Relaxed structures from a DFT study of Au on Al's site at the coherent twin boundary on (111) in Al (Fm-3m)

They can include metastable forms, forms that only their symmetry keeps from distorting, and reference structures, such as a clean host or a free molecule. Many lattices were held, and may come from another functional. Learned potentials proposed many of the starting structures, and made any amorphous part.

A periodic cell with the fault and a point defect at one site (191 Al and 1 Au atoms), relaxed in r2SCAN:
192
Lattice="8.4618 -4.8854 0 0 9.7708 0 0 0 36.9409" pbc="T T T"
Al 5.641 -3.257 2.26
Al 1.409 -0.814 2.259
Al 4.232 -0.814 2.259
Al 7.05 -0.813 2.26
Al 0 1.628 2.259
Al 2.821 1.628 2.263
Al 5.641 1.628 2.259
Al 1.411 4.072 2.259
Al 4.23 4.072 2.259
Al 7.053 4.072 2.26
Al 0 6.514 2.26
Al 2.821 6.512 2.26
Al 7.053 -4.069 4.569
Al 5.639 -1.628 4.569
Al 8.459 -1.627 4.563
Al 1.413 0.816 4.575
Al 4.228 0.816 4.575
Al 7.05 0.816 4.569
Al 2.821 3.254 4.575
Al 5.644 3.258 4.563
Al 1.409 5.697 4.569
Al 4.232 5.697 4.569
Al 0.002 8.143 4.569
Al 2.821 8.139 4.563
Al 4.228 -2.436 6.875
Al 7.059 -2.444 6.875
Al 2.821 -0.001 6.867
Al 5.647 -0.003 6.868
Al 1.409 2.443 6.867
Al 4.232 2.443 6.867
Al 7.044 2.442 6.875
Al 0.004 4.88 6.875
Al 2.821 4.892 6.868
Al 5.637 4.88 6.875
Al 8.456 4.882 6.868
Al 1.413 7.335 6.875
Al 5.641 -3.257 9.192
Al 8.459 -3.262 9.192
Al 4.237 -0.815 9.192
Al 7.055 -0.816 9.192
Au 2.821 1.628 9.192
Al 5.644 1.624 9.192
Al 1.413 4.076 9.192
Al 4.228 4.076 9.192
Al 7.048 4.069 9.192
Al 0 6.514 9.192
Al 2.821 6.518 9.192
Al 1.405 8.956 9.192
Al 4.228 -2.436 11.509
Al 7.059 -2.444 11.509
Al 2.821 -0.001 11.516
Al 5.647 -0.003 11.515
Al 1.409 2.443 11.516
Al 4.232 2.443 11.516
Al 7.044 2.442 11.509
Al 0.004 4.88 11.509
Al 2.821 4.892 11.515
Al 5.637 4.88 11.509
Al 8.456 4.882 11.515
Al 1.413 7.335 11.509
Al 7.053 -4.069 13.814
Al 5.639 -1.628 13.814
Al 8.459 -1.627 13.821
Al 1.413 0.816 13.809
Al 4.228 0.816 13.809
Al 7.05 0.816 13.814
Al 2.821 3.254 13.809
Al 5.644 3.258 13.821
Al 1.409 5.697 13.814
Al 4.232 5.697 13.814
Al 0.002 8.143 13.814
Al 2.821 8.139 13.821
Al 5.641 -3.257 16.124
Al 1.409 -0.814 16.124
Al 4.232 -0.814 16.124
Al 7.05 -0.813 16.124
Al 0 1.628 16.124
Al 2.821 1.628 16.121
Al 5.641 1.628 16.124
Al 1.411 4.072 16.124
Al 4.23 4.072 16.124
Al 7.053 4.072 16.124
Al 0 6.514 16.124
Al 2.821 6.512 16.124
Al 4.23 -2.443 18.427
Al 7.052 -2.442 18.427
Al 0 0 18.427
Al 2.821 0 18.428
Al 5.642 0 18.427
Al 1.41 2.443 18.428
Al 4.231 2.443 18.428
Al 7.051 2.443 18.427
Al 0 4.885 18.427
Al 2.821 4.886 18.427
Al 5.641 4.885 18.427
Al 1.411 7.328 18.427
Al 7.052 -4.071 20.731
Al 2.821 -1.628 20.731
Al 5.641 -1.628 20.731
Al 1.41 0.814 20.731
Al 4.231 0.814 20.731
Al 7.051 0.814 20.731
Al 0.001 3.257 20.731
Al 2.821 3.257 20.731
Al 5.641 3.257 20.731
Al 1.41 5.699 20.731
Al 4.231 5.699 20.731
Al 0.001 8.143 20.731
Al 5.641 -3.257 23.037
Al 1.411 -0.813 23.038
Al 4.231 -0.813 23.038
Al 7.051 -0.814 23.038
Al 0.001 1.628 23.038
Al 2.821 1.628 23.038
Al 5.64 1.628 23.038
Al 1.411 4.07 23.038
Al 4.23 4.07 23.038
Al 7.052 4.071 23.038
Al 0 6.514 23.037
Al 2.821 6.513 23.038
Al 4.231 -2.442 25.339
Al 7.052 -2.443 25.339
Al 0.001 0.001 25.34
Al 2.821 0 25.341
Al 5.64 0.001 25.34
Al 1.411 2.443 25.341
Al 4.231 2.443 25.341
Al 7.051 2.443 25.339
Al 0 4.885 25.339
Al 2.821 4.884 25.34
Al 5.641 4.885 25.339
Al 1.41 7.328 25.339
Al 7.052 -4.071 27.662
Al 2.821 -1.629 27.662
Al 5.641 -1.628 27.662
Al 1.41 0.814 27.662
Al 4.231 0.814 27.662
Al 7.051 0.814 27.662
Al -0.001 3.257 27.662
Al 2.821 3.258 27.662
Al 5.642 3.257 27.662
Al 1.411 5.699 27.662
Al 4.231 5.699 27.662
Al 0 8.143 27.662
Al 4.231 -2.442 29.985
Al 7.052 -2.443 29.985
Al 0.001 0.001 29.984
Al 2.821 0 29.984
Al 5.64 0.001 29.984
Al 1.411 2.443 29.984
Al 4.231 2.443 29.984
Al 7.051 2.443 29.985
Al 0 4.885 29.985
Al 2.821 4.884 29.984
Al 5.641 4.885 29.985
Al 1.41 7.328 29.985
Al 5.641 -3.257 32.287
Al 1.411 -0.813 32.286
Al 4.231 -0.813 32.286
Al 7.051 -0.814 32.286
Al 0.001 1.628 32.286
Al 2.821 1.628 32.287
Al 5.64 1.628 32.286
Al 1.411 4.07 32.286
Al 4.23 4.07 32.286
Al 7.052 4.071 32.286
Al 0 6.514 32.287
Al 2.821 6.513 32.286
Al 7.052 -4.071 34.594
Al 2.821 -1.628 34.593
Al 5.641 -1.628 34.594
Al 1.41 0.814 34.593
Al 4.231 0.814 34.593
Al 7.051 0.814 34.594
Al 0.001 3.257 34.593
Al 2.821 3.257 34.593
Al 5.641 3.257 34.593
Al 1.41 5.699 34.594
Al 4.231 5.699 34.594
Al 0.001 8.143 34.594
Al 4.23 -2.443 36.897
Al 7.052 -2.442 36.897
Al 0 0 36.898
Al 2.821 0 36.896
Al 5.642 0 36.898
Al 1.41 2.443 36.896
Al 4.231 2.443 36.896
Al 7.051 2.443 36.897
Al 0 4.885 36.897
Al 2.821 4.886 36.898
Al 5.641 4.885 36.897
Al 1.411 7.328 36.897

A periodic cell with the fault and a point defect at one site (191 Al and 1 Au atoms), relaxed in r2SCAN:
192
Lattice="8.4618 -4.8854 0 0 9.7708 0 0 0 36.9409" pbc="T T T"
Al 5.636 -3.254 2.246
Al 2.825 1.631 2.246
Al 0 6.508 2.246
Al 1.409 -0.814 2.262
Al 4.23 -0.812 2.257
Al 7.05 -0.816 2.257
Al 0 1.627 2.262
Al 5.644 1.628 2.257
Al 1.412 4.069 2.257
Al 4.232 4.073 2.257
Al 7.052 4.072 2.262
Al 2.818 6.514 2.257
Al 7.043 -4.066 4.542
Al 1.419 0.819 4.542
Al 0 8.133 4.542
Al 2.831 -1.634 4.564
Al 5.648 -1.634 4.571
Al 4.223 0.811 4.571
Al 7.053 0.823 4.571
Al 0 3.269 4.564
Al 2.814 3.251 4.571
Al 5.631 3.251 4.564
Al 1.409 5.708 4.571
Al 4.239 5.697 4.571
Au 0 0 6.773
Al 4.233 -2.444 6.872
Al 7.054 -2.445 6.871
Al 2.818 -0.002 6.871
Al 5.641 0 6.872
Al 1.407 2.441 6.871
Al 4.229 2.441 6.872
Al 7.052 2.446 6.871
Al 0 4.888 6.872
Al 2.821 4.885 6.872
Al 5.644 4.884 6.871
Al 1.41 7.332 6.871
Al 5.64 -3.256 9.199
Al 1.403 -0.81 9.199
Al 4.225 -0.812 9.19
Al 7.052 -0.82 9.19
Al 0 1.62 9.199
Al 2.821 1.629 9.199
Al 5.646 1.632 9.19
Al 1.41 4.065 9.19
Al 4.236 4.074 9.19
Al 7.059 4.075 9.199
Al 0 6.513 9.199
Al 2.816 6.517 9.19
Al 4.23 -2.442 11.516
Al 7.052 -2.442 11.527
Al 0 0 11.504
Al 2.821 -0.001 11.527
Al 5.641 0 11.515
Al 1.41 2.443 11.527
Al 4.232 2.443 11.516
Al 7.051 2.443 11.527
Al 0 4.884 11.516
Al 2.821 4.885 11.515
Al 5.641 4.885 11.527
Al 1.411 7.328 11.527
Al 7.053 -4.072 13.827
Al 2.822 -1.629 13.825
Al 5.641 -1.629 13.821
Al 1.409 0.814 13.827
Al 4.23 0.814 13.821
Al 7.052 0.815 13.821
Al 0 3.258 13.825
Al 2.82 3.256 13.821
Al 5.64 3.256 13.825
Al 1.41 5.7 13.821
Al 4.231 5.7 13.821
Al 0 8.144 13.827
Al 5.642 -3.257 16.128
Al 1.411 -0.814 16.131
Al 4.231 -0.814 16.129
Al 7.051 -0.814 16.129
Al 0 1.629 16.131
Al 2.82 1.628 16.128
Al 5.641 1.628 16.129
Al 1.411 4.071 16.129
Al 4.231 4.071 16.129
Al 7.051 4.071 16.131
Al 0 6.515 16.128
Al 2.82 6.514 16.129
Al 4.23 -2.442 18.433
Al 7.052 -2.443 18.431
Al 0 0 18.43
Al 2.821 0 18.431
Al 5.641 0 18.433
Al 1.41 2.443 18.431
Al 4.231 2.443 18.433
Al 7.051 2.443 18.431
Al 0 4.885 18.433
Al 2.821 4.885 18.433
Al 5.641 4.885 18.431
Al 1.41 7.328 18.431
Al 7.052 -4.071 20.733
Al 2.819 -1.627 20.734
Al 5.641 -1.629 20.735
Al 1.41 0.814 20.733
Al 4.23 0.814 20.735
Al 7.052 0.815 20.735
Al 0 3.255 20.734
Al 2.82 3.256 20.735
Al 5.643 3.258 20.734
Al 1.41 5.7 20.735
Al 4.232 5.7 20.735
Al 0 8.143 20.733
Al 5.642 -3.257 23.041
Al 1.41 -0.814 23.04
Al 4.23 -0.814 23.039
Al 7.052 -0.815 23.039
Al 0 1.628 23.04
Al 2.82 1.628 23.041
Al 5.642 1.629 23.039
Al 1.41 4.07 23.039
Al 4.232 4.071 23.039
Al 7.052 4.071 23.04
Al 0 6.515 23.041
Al 2.82 6.515 23.039
Al 4.23 -2.442 25.341
Al 7.052 -2.443 25.341
Al 0 0 25.34
Al 2.82 0 25.341
Al 5.641 0 25.34
Al 1.41 2.442 25.341
Al 4.231 2.443 25.341
Al 7.052 2.443 25.341
Al 0 4.885 25.341
Al 2.821 4.885 25.34
Al 5.642 4.885 25.341
Al 1.41 7.329 25.341
Al 7.051 -4.071 27.661
Al 2.82 -1.628 27.662
Al 5.641 -1.629 27.662
Al 1.411 0.814 27.661
Al 4.231 0.814 27.662
Al 7.052 0.814 27.662
Al 0 3.256 27.662
Al 2.821 3.257 27.662
Al 5.642 3.257 27.662
Al 1.41 5.7 27.662
Al 4.231 5.7 27.662
Al 0 8.142 27.661
Al 4.23 -2.442 29.983
Al 7.052 -2.443 29.983
Al 0 0 29.982
Al 2.82 0 29.983
Al 5.641 0 29.985
Al 1.41 2.442 29.983
Al 4.232 2.443 29.983
Al 7.052 2.443 29.983
Al 0 4.885 29.983
Al 2.821 4.885 29.985
Al 5.642 4.886 29.983
Al 1.41 7.329 29.983
Al 5.641 -3.257 32.283
Al 1.41 -0.814 32.282
Al 4.23 -0.814 32.284
Al 7.051 -0.815 32.284
Al 0 1.628 32.282
Al 2.821 1.629 32.283
Al 5.642 1.629 32.284
Al 1.41 4.07 32.284
Al 4.232 4.072 32.284
Al 7.052 4.071 32.282
Al 0 6.514 32.283
Al 2.82 6.514 32.284
Al 7.051 -4.071 34.588
Al 2.82 -1.628 34.589
Al 5.641 -1.629 34.589
Al 1.411 0.814 34.588
Al 4.231 0.815 34.589
Al 7.052 0.814 34.589
Al 0 3.257 34.589
Al 2.821 3.257 34.589
Al 5.641 3.257 34.589
Al 1.41 5.7 34.589
Al 4.231 5.7 34.589
Al 0 8.142 34.588
Al 4.228 -2.441 36.889
Al 7.052 -2.442 36.89
Al 0 0 36.897
Al 2.822 -0.001 36.89
Al 5.641 0 36.89
Al 1.41 2.444 36.89
Al 4.234 2.444 36.889
Al 7.05 2.442 36.89
Al 0 4.882 36.889
Al 2.821 4.885 36.89
Al 5.64 4.885 36.89
Al 1.411 7.328 36.89

A periodic cell with the fault and a point defect at one site (191 Al and 1 Au atoms), relaxed in r2SCAN:
192
Lattice="8.4618 -4.8854 0 0 9.7708 0 0 0 36.9409" pbc="T T T"
Al 5.648 -3.258 2.263
Al 8.46 -3.256 2.254
Al 4.238 -0.818 2.257
Al 7.056 -0.82 2.263
Al 2.822 1.629 2.254
Al 5.634 1.627 2.263
Al 1.41 4.079 2.257
Al 4.227 4.066 2.263
Al 7.045 4.067 2.257
Al 0.003 6.52 2.263
Al 2.818 6.52 2.263
Al 1.41 8.955 2.254
Al 7.05 -4.07 4.569
Al 5.641 -1.628 4.568
Al 8.46 -1.628 4.569
Au 1.41 0.814 4.564
Al 4.232 0.815 4.569
Al 7.051 0.814 4.568
Al 2.822 3.258 4.569
Al 5.642 3.257 4.568
Al 1.41 5.699 4.568
Al 4.231 5.7 4.568
Al 0 8.141 4.569
Al 2.821 8.141 4.569
Al 4.226 -2.437 6.868
Al 7.046 -2.44 6.874
Al 2.822 -0.001 6.875
Al 5.634 0.001 6.868
Al 1.41 2.445 6.875
Al 4.236 2.446 6.874
Al 7.056 2.449 6.868
Al 0.003 4.879 6.868
Al 2.818 4.879 6.868
Al 5.649 4.886 6.868
Al 8.46 4.884 6.875
Al 1.41 7.322 6.874
Al 1.41 -0.811 9.188
Al 4.233 -0.816 9.198
Al 7.055 -0.814 9.194
Al 0.003 1.627 9.188
Al 2.818 1.627 9.188
Al 5.639 1.626 9.194
Al 8.46 1.632 9.194
Al 1.41 4.074 9.198
Al 4.227 4.071 9.194
Al 7.049 4.07 9.198
Al 2.822 6.517 9.194
Al 5.643 6.511 9.194
Al 4.23 -2.442 11.516
Al 7.052 -2.443 11.518
Al 0 0 11.519
Al 2.821 0 11.519
Al 5.641 0 11.516
Al 1.41 2.443 11.519
Al 4.23 2.442 11.518
Al 7.052 2.443 11.516
Al 0 4.885 11.516
Al 2.821 4.885 11.516
Al 5.642 4.886 11.516
Al 1.41 7.329 11.518
Al 7.052 -4.072 13.816
Al 2.821 -1.628 13.816
Al 5.642 -1.629 13.817
Al 1.41 0.814 13.82
Al 4.231 0.813 13.816
Al 7.051 0.814 13.818
Al 0.001 3.257 13.816
Al 2.82 3.257 13.816
Al 5.641 3.257 13.817
Al 1.41 5.7 13.817
Al 4.231 5.7 13.818
Al -0.001 8.143 13.816
Al 5.642 -3.257 16.124
Al 1.41 -0.814 16.124
Al 4.23 -0.814 16.124
Al 7.052 -0.815 16.124
Al 0 1.628 16.124
Al 2.82 1.628 16.124
Al 5.641 1.629 16.124
Al 1.41 4.07 16.124
Al 4.231 4.071 16.124
Al 7.052 4.072 16.124
Al 0 6.514 16.124
Al 2.82 6.514 16.124
Al 4.231 -2.442 18.427
Al 7.052 -2.443 18.428
Al 0 0 18.427
Al 2.82 0 18.427
Al 5.64 0 18.427
Al 1.41 2.442 18.427
Al 4.23 2.442 18.428
Al 7.052 2.443 18.427
Al 0 4.885 18.427
Al 2.82 4.885 18.427
Al 5.642 4.885 18.427
Al 1.41 7.329 18.428
Al 7.053 -4.071 20.731
Al 2.82 -1.627 20.731
Al 5.641 -1.628 20.731
Al 1.41 0.814 20.731
Al 4.23 0.814 20.731
Al 7.051 0.814 20.73
Al 0 3.256 20.731
Al 2.82 3.256 20.731
Al 5.641 3.257 20.731
Al 1.41 5.7 20.731
Al 4.231 5.7 20.73
Al 0.001 8.143 20.731
Al 5.641 -3.257 23.038
Al 1.41 -0.814 23.038
Al 4.23 -0.814 23.037
Al 7.051 -0.815 23.038
Al 0 1.628 23.038
Al 2.82 1.628 23.038
Al 5.641 1.629 23.038
Al 1.41 4.07 23.037
Al 4.231 4.071 23.038
Al 7.052 4.072 23.037
Al 0 6.514 23.038
Al 2.82 6.514 23.038
Al 4.231 -2.442 25.34
Al 7.052 -2.443 25.34
Al 0 0 25.338
Al 2.821 0 25.338
Al 5.641 0 25.34
Al 1.41 2.443 25.338
Al 4.23 2.442 25.34
Al 7.052 2.443 25.34
Al 0 4.885 25.34
Al 2.82 4.885 25.34
Al 5.642 4.885 25.34
Al 1.41 7.329 25.34
Al 7.052 -4.071 27.661
Al 2.82 -1.628 27.661
Al 5.641 -1.628 27.661
Al 1.41 0.814 27.661
Al 4.23 0.814 27.661
Al 7.051 0.814 27.662
Al 0.001 3.256 27.661
Al 2.82 3.256 27.661
Al 5.641 3.257 27.661
Al 1.41 5.699 27.661
Al 4.231 5.7 27.662
Al 0 8.143 27.661
Al 4.23 -2.442 29.984
Al 7.051 -2.443 29.982
Al 0 0 29.982
Al 2.82 0 29.982
Al 5.64 0.001 29.984
Al 1.41 2.442 29.982
Al 4.231 2.443 29.982
Al 7.052 2.443 29.984
Al 0 4.885 29.984
Al 2.821 4.885 29.984
Al 5.642 4.886 29.984
Al 1.41 7.328 29.982
Al 5.641 -3.257 32.285
Al 8.461 -3.256 32.285
Al 4.231 -0.814 32.285
Al 7.051 -0.814 32.285
Al 2.822 1.629 32.285
Al 5.641 1.629 32.285
Al 1.41 4.072 32.285
Al 4.231 4.071 32.285
Al 7.051 4.071 32.285
Al 0 6.514 32.285
Al 2.82 6.514 32.285
Al 1.41 8.956 32.285
Al 2.821 -1.629 34.591
Al 5.639 -1.627 34.59
Al 1.41 0.814 34.595
Al 4.232 0.814 34.591
Al 7.051 0.814 34.589
Al 0 3.258 34.591
Al 2.82 3.258 34.591
Al 5.643 3.258 34.59
Al 8.461 3.257 34.591
Al 1.41 5.697 34.59
Al 4.231 5.7 34.589
Al 7.051 5.699 34.591
Al 4.229 -2.442 36.896
Al 7.049 -2.441 36.89
Al 0.002 0.001 36.903
Al 2.818 0.001 36.903
Al 5.64 0.001 36.896
Al 1.41 2.44 36.903
Al 4.233 2.444 36.89
Al 7.053 2.443 36.896
Al -0.001 4.884 36.896
Al 2.821 4.884 36.896
Al 5.642 4.887 36.896
Al 1.41 7.326 36.89

A periodic cell with the fault and a point defect at one site (191 Al and 1 Au atoms), relaxed in r2SCAN:
192
Lattice="8.4618 -4.8854 0 0 9.7708 0 0 0 36.9409" pbc="T T T"
Al 5.641 -3.257 2.26
Al 8.459 -3.257 2.261
Al 4.232 -0.816 2.261
Al 7.052 -0.814 2.26
Au 2.821 1.628 2.262
Al 5.644 1.628 2.261
Al 1.409 4.073 2.261
Al 4.232 4.073 2.261
Al 7.051 4.071 2.26
Al 0 6.514 2.26
Al 2.821 6.514 2.26
Al 1.409 8.955 2.261
Al 7.058 -4.07 4.565
Al 5.637 -1.624 4.565
Al 8.455 -1.625 4.57
Al 1.408 0.813 4.574
Al 4.233 0.813 4.574
Al 7.045 0.816 4.565
Al 2.821 3.26 4.574
Al 5.648 3.261 4.57
Al 1.412 5.694 4.565
Al 4.229 5.694 4.565
Al 0.004 8.147 4.565
Al 2.821 8.135 4.57
Al 4.231 -2.44 6.871
Al 7.053 -2.444 6.871
Al 2.821 0.002 6.863
Al 5.642 -0.001 6.876
Al 1.412 2.442 6.863
Al 4.229 2.442 6.863
Al 7.05 2.441 6.871
Al 0.002 4.885 6.871
Al 2.821 4.887 6.876
Al 5.639 4.885 6.871
Al 8.461 4.885 6.876
Al 1.41 7.33 6.871
Al 5.641 -3.257 9.196
Al 1.409 -0.814 9.195
Al 4.232 -0.814 9.195
Al 7.053 -0.815 9.196
Al -0.001 1.628 9.195
Al 2.821 1.628 9.194
Al 5.642 1.628 9.195
Al 1.411 4.072 9.195
Al 4.231 4.072 9.195
Al 7.05 4.07 9.196
Al 0 6.514 9.196
Al 2.821 6.516 9.196
Al 4.23 -2.442 11.515
Al 7.052 -2.443 11.515
Al 0 0 11.516
Al 2.821 0 11.518
Al 5.641 0 11.516
Al 1.41 2.443 11.518
Al 4.231 2.443 11.518
Al 7.051 2.443 11.515
Al 0 4.885 11.515
Al 2.821 4.886 11.516
Al 5.641 4.885 11.515
Al 1.411 7.329 11.515
Al 7.052 -4.071 13.818
Al 2.821 -1.628 13.817
Al 5.641 -1.628 13.818
Al 1.41 0.814 13.816
Al 4.231 0.814 13.816
Al 7.051 0.814 13.818
Al 0.001 3.256 13.817
Al 2.821 3.257 13.816
Al 5.64 3.256 13.817
Al 1.411 5.699 13.818
Al 4.23 5.699 13.818
Al 0 8.143 13.818
Al 5.641 -3.257 16.123
Al 1.411 -0.813 16.124
Al 4.23 -0.813 16.124
Al 7.052 -0.814 16.124
Al 0.001 1.629 16.124
Al 2.821 1.628 16.123
Al 5.64 1.629 16.124
Al 1.411 4.07 16.124
Al 4.23 4.07 16.124
Al 7.051 4.071 16.124
Al 0 6.514 16.123
Al 2.821 6.514 16.124
Al 4.231 -2.442 18.427
Al 7.052 -2.443 18.427
Al 0.001 0.001 18.427
Al 2.821 0.001 18.428
Al 5.64 0.001 18.427
Al 1.411 2.442 18.428
Al 4.23 2.442 18.428
Al 7.051 2.443 18.427
Al 0 4.885 18.427
Al 2.821 4.884 18.427
Al 5.641 4.885 18.427
Al 1.411 7.329 18.427
Al 7.052 -4.071 20.73
Al 2.821 -1.628 20.731
Al 5.641 -1.628 20.73
Al 1.411 0.815 20.731
Al 4.23 0.815 20.731
Al 7.051 0.814 20.73
Al 0 3.257 20.731
Al 2.821 3.256 20.731
Al 5.641 3.257 20.731
Al 1.411 5.699 20.73
Al 4.231 5.699 20.73
Al 0 8.143 20.73
Al 5.641 -3.257 23.038
Al 1.411 -0.813 23.037
Al 4.23 -0.813 23.037
Al 7.051 -0.814 23.038
Al 0.001 1.628 23.037
Al 2.821 1.628 23.036
Al 5.64 1.628 23.037
Al 1.411 4.07 23.037
Al 4.23 4.07 23.037
Al 7.052 4.071 23.038
Al 0 6.514 23.038
Al 2.821 6.513 23.038
Al 4.231 -2.442 25.339
Al 7.052 -2.443 25.339
Al 0.001 0.001 25.339
Al 2.821 0.001 25.34
Al 5.64 0.001 25.339
Al 1.411 2.442 25.34
Al 4.23 2.442 25.34
Al 7.051 2.443 25.339
Al 0 4.885 25.339
Al 2.821 4.884 25.339
Al 5.641 4.885 25.339
Al 1.411 7.329 25.339
Al 7.052 -4.071 27.662
Al 2.821 -1.628 27.661
Al 5.641 -1.628 27.662
Al 1.411 0.815 27.66
Al 4.23 0.815 27.66
Al 7.051 0.814 27.662
Al 0.001 3.257 27.661
Al 2.821 3.256 27.66
Al 5.641 3.257 27.661
Al 1.411 5.699 27.662
Al 4.23 5.699 27.662
Al 0 8.143 27.662
Al 4.231 -2.442 29.983
Al 7.052 -2.443 29.983
Al 0 0 29.984
Al 2.821 -0.001 29.982
Al 5.642 0 29.984
Al 1.41 2.443 29.982
Al 4.231 2.443 29.982
Al 7.051 2.443 29.983
Al 0 4.885 29.983
Al 2.821 4.886 29.984
Al 5.641 4.885 29.983
Al 1.411 7.328 29.983
Al 5.641 -3.257 32.282
Al 1.409 -0.815 32.284
Al 4.232 -0.815 32.284
Al 7.05 -0.813 32.283
Al -0.001 1.628 32.284
Al 2.821 1.628 32.287
Al 5.642 1.628 32.284
Al 1.41 4.072 32.284
Al 4.231 4.072 32.284
Al 7.053 4.072 32.283
Al 0 6.514 32.282
Al 2.821 6.512 32.283
Al 7.053 -4.069 34.592
Al 5.639 -1.628 34.592
Al 8.46 -1.627 34.587
Al 1.413 0.816 34.6
Al 4.229 0.816 34.6
Al 7.05 0.816 34.592
Al 2.821 3.254 34.6
Al 5.643 3.258 34.587
Al 1.409 5.698 34.592
Al 4.232 5.698 34.592
Al 0.002 8.143 34.592
Al 2.821 8.14 34.587
Al 4.229 -2.436 36.899
Al 7.058 -2.444 36.899
Al 2.821 -0.001 36.89
Al 5.648 -0.004 36.893
Al 1.409 2.443 36.89
Al 4.232 2.443 36.89
Al 7.045 2.441 36.899
Al 0.004 4.881 36.899
Al 2.821 4.894 36.893
Al 5.637 4.881 36.899
Al 8.455 4.881 36.893
Al 1.412 7.334 36.899

A periodic cell with the fault and a point defect at one site (191 Al and 1 Au atoms), relaxed in r2SCAN:
192
Lattice="8.4618 -4.8854 0 0 9.7708 0 0 0 36.9409" pbc="T T T"
Al 5.634 -3.253 2.264
Al 1.412 -0.815 2.267
Al 4.224 -0.814 2.258
Al 7.054 -0.82 2.258
Al 0 1.63 2.267
Al 2.828 1.632 2.264
Al 5.645 1.634 2.258
Al 1.408 4.065 2.258
Al 4.237 4.072 2.258
Al 7.05 4.07 2.267
Al 0 6.506 2.264
Al 2.817 6.519 2.258
Al 7.054 -4.072 4.562
Al 2.823 -1.63 4.574
Al 5.643 -1.629 4.569
Al 1.408 0.813 4.562
Al 4.229 0.813 4.569
Al 7.051 0.816 4.569
Al 0 3.26 4.574
Al 2.819 3.256 4.569
Al 5.639 3.256 4.574
Al 1.411 5.702 4.569
Al 4.232 5.698 4.569
Al 0 8.145 4.562
Al 4.232 -2.444 6.873
Al 7.05 -2.443 6.873
Al 0 0 6.869
Al 2.821 0.001 6.873
Al 5.641 0 6.873
Al 1.411 2.443 6.873
Al 4.229 2.442 6.873
Al 7.052 2.442 6.873
Al 0 4.887 6.873
Al 2.821 4.885 6.873
Al 5.641 4.886 6.873
Al 1.41 7.327 6.873
Al 5.641 -3.257 9.193
Al 1.411 -0.815 9.194
Al 4.23 -0.814 9.193
Al 7.052 -0.815 9.193
Al 0 1.629 9.194
Al 2.82 1.628 9.193
Al 5.641 1.629 9.193
Al 1.41 4.071 9.193
Al 4.231 4.071 9.193
Al 7.051 4.071 9.194
Al 0 6.514 9.193
Al 2.82 6.514 9.193
Al 4.231 -2.443 11.516
Al 7.052 -2.443 11.514
Al 0 0 11.514
Al 2.82 0 11.514
Al 5.641 0 11.516
Al 1.41 2.442 11.514
Al 4.231 2.443 11.516
Al 7.052 2.443 11.514
Al 0 4.885 11.516
Al 2.821 4.885 11.516
Al 5.642 4.885 11.514
Al 1.41 7.329 11.514
Al 7.052 -4.071 13.817
Al 2.819 -1.627 13.817
Al 5.641 -1.629 13.816
Al 1.41 0.814 13.817
Al 4.23 0.814 13.816
Al 7.052 0.815 13.816
Al 0 3.255 13.817
Al 2.82 3.256 13.816
Al 5.643 3.258 13.817
Al 1.41 5.7 13.816
Al 4.232 5.7 13.816
Al 0 8.142 13.817
Al 5.642 -3.257 16.123
Al 1.41 -0.814 16.124
Al 4.23 -0.814 16.123
Al 7.052 -0.815 16.123
Al 0 1.628 16.124
Al 2.82 1.628 16.123
Al 5.641 1.629 16.123
Al 1.41 4.071 16.123
Al 4.231 4.071 16.123
Al 7.052 4.072 16.124
Al 0 6.515 16.123
Al 2.821 6.514 16.123
Al 4.231 -2.443 18.427
Al 7.052 -2.444 18.427
Al 0 0 18.427
Al 2.819 0 18.427
Al 5.641 0 18.427
Al 1.41 2.442 18.427
Al 4.231 2.443 18.427
Al 7.052 2.444 18.427
Al 0 4.885 18.427
Al 2.821 4.885 18.427
Al 5.642 4.885 18.427
Al 1.41 7.329 18.427
Al 7.052 -4.072 20.73
Al 2.82 -1.628 20.73
Al 5.641 -1.629 20.731
Al 1.41 0.814 20.73
Al 4.23 0.814 20.731
Al 7.052 0.815 20.731
Al 0 3.256 20.73
Al 2.821 3.256 20.731
Al 5.642 3.257 20.73
Al 1.41 5.7 20.731
Al 4.231 5.7 20.731
Al 0 8.143 20.73
Al 5.643 -3.258 23.037
Al 1.41 -0.814 23.037
Al 4.23 -0.814 23.037
Al 7.052 -0.815 23.037
Al 0 1.628 23.037
Al 2.819 1.627 23.037
Al 5.641 1.629 23.037
Al 1.41 4.071 23.037
Al 4.232 4.071 23.037
Al 7.052 4.071 23.037
Al 0 6.516 23.037
Al 2.82 6.515 23.037
Al 4.231 -2.443 25.338
Al 7.052 -2.443 25.34
Al 0 0 25.34
Al 2.82 0 25.34
Al 5.641 0 25.338
Al 1.41 2.442 25.34
Al 4.231 2.443 25.338
Al 7.052 2.443 25.34
Al 0 4.886 25.338
Al 2.821 4.885 25.338
Al 5.642 4.885 25.34
Al 1.41 7.329 25.34
Al 7.051 -4.071 27.66
Al 2.82 -1.628 27.661
Al 5.641 -1.629 27.661
Al 1.411 0.815 27.66
Al 4.23 0.814 27.661
Al 7.052 0.815 27.661
Al 0 3.257 27.661
Al 2.82 3.257 27.661
Al 5.641 3.257 27.661
Al 1.41 5.7 27.661
Al 4.231 5.7 27.661
Al 0 8.142 27.66
Al 4.229 -2.442 29.981
Al 7.052 -2.442 29.981
Al 0 0 29.985
Al 2.821 -0.001 29.981
Al 5.641 0 29.981
Al 1.41 2.444 29.981
Al 4.232 2.444 29.981
Al 7.05 2.443 29.981
Al 0 4.884 29.981
Al 2.821 4.885 29.981
Al 5.641 4.884 29.981
Al 1.411 7.328 29.981
Al 5.639 -3.256 32.28
Al 1.408 -0.813 32.292
Al 4.229 -0.813 32.285
Al 7.051 -0.816 32.285
Al 0 1.626 32.292
Al 2.823 1.63 32.28
Al 5.643 1.629 32.285
Al 1.411 4.069 32.285
Al 4.232 4.073 32.285
Al 7.054 4.072 32.292
Al 0 6.511 32.28
Al 2.819 6.515 32.285
Al 7.05 -4.07 34.587
Al 2.828 -1.632 34.59
Al 5.645 -1.634 34.596
Al 1.412 0.815 34.587
Al 4.224 0.814 34.596
Al 7.054 0.82 34.596
Al 0 3.265 34.59
Al 2.817 3.252 34.596
Al 5.634 3.253 34.59
Al 1.408 5.705 34.596
Al 4.237 5.699 34.596
Al 0 8.14 34.587
Al 4.231 -2.443 36.897
Al 7.05 -2.44 36.897
Au 0 0 36.897
Al 2.823 0 36.897
Al 5.641 0 36.897
Al 1.412 2.445 36.897
Al 4.231 2.443 36.897
Al 7.05 2.44 36.897
Al 0 4.885 36.897
Al 2.821 4.885 36.897
Al 5.638 4.885 36.897
Al 1.412 7.326 36.897
